Relaxed point defects in CdSiP2 (I-42d)

Each is one defect in a periodic cell, named by the atoms that it adds and removes. Nearby atoms may have rearranged, and its site needn't be the most stable one. Unless it was free, the lattice is the bulk crystal's, which may come from another functional.

One Cd vacancy (Cd15P32Si16, net moment 1.8 μB), relaxed in r2SCAN+rVV10:
63
Lattice="-11.3576 0 0 0 -11.3576 0 17.0363 17.0363 10.4434" pbc="T T T"
Si -2.814 -8.532 0.006
Cd 0 -5.679 0.007
Si -8.544 -2.826 0.006
P -1.599 -1.31 1.135
P 1.599 1.31 1.135
P -7.365 -7.119 1.306
P -1.674 -7.099 1.32
P 1.674 -4.259 1.32
P -3.993 -4.239 1.306
P -7.348 -1.426 1.308
P -4.01 1.426 1.308
Cd -0.03 -2.76 2.529
Cd 0.03 2.76 2.529
Si -2.831 -5.666 2.612
Si 2.831 -5.691 2.612
Cd -5.68 -2.838 2.625
Si -2.807 -0.019 2.551
Si 2.807 0.019 2.551
Cd -5.678 2.838 2.625
P -1.4 -4.481 3.896
P 4.253 -4.529 3.918
P -4.238 -1.156 3.905
P 1.421 -1.156 3.897
P -1.421 1.156 3.897
P 4.238 1.156 3.905
P -4.253 4.529 3.918
P 1.4 4.481 3.896
Cd 2.834 -2.833 5.208
Si 0 0 5.207
Si 5.679 0 5.219
Cd -2.834 2.833 5.208
Cd 2.846 2.844 5.232
Si 0 5.679 5.219
Si 5.679 5.679 5.233
Cd 8.512 8.513 5.232
P 1.149 1.426 6.523
P 6.836 1.439 6.535
P 4.523 4.257 6.543
P 10.161 4.278 6.543
P 1.197 7.079 6.543
P 6.834 7.101 6.543
P 4.521 9.919 6.535
P 10.208 9.932 6.523
Si 11.345 2.848 7.829
Si 11.37 8.51 7.829
Cd 2.842 11.361 7.816
Cd 8.516 11.354 7.816
Si 5.697 2.869 7.888
Cd 2.914 5.703 7.907
Cd 8.444 5.654 7.907
Si 5.661 8.488 7.888
P 12.777 4.003 9.122
P 9.939 7.354 9.122
P 7.105 9.687 9.135
P 12.799 9.672 9.133
P 4.253 13.028 9.135
P 9.916 13.043 9.133
P 7 4.075 9.295
P 4.357 7.283 9.295
Cd 11.358 5.679 10.433
Si 8.502 8.489 10.439
Cd 11.358 11.358 10.442
Si 14.213 14.226 10.439
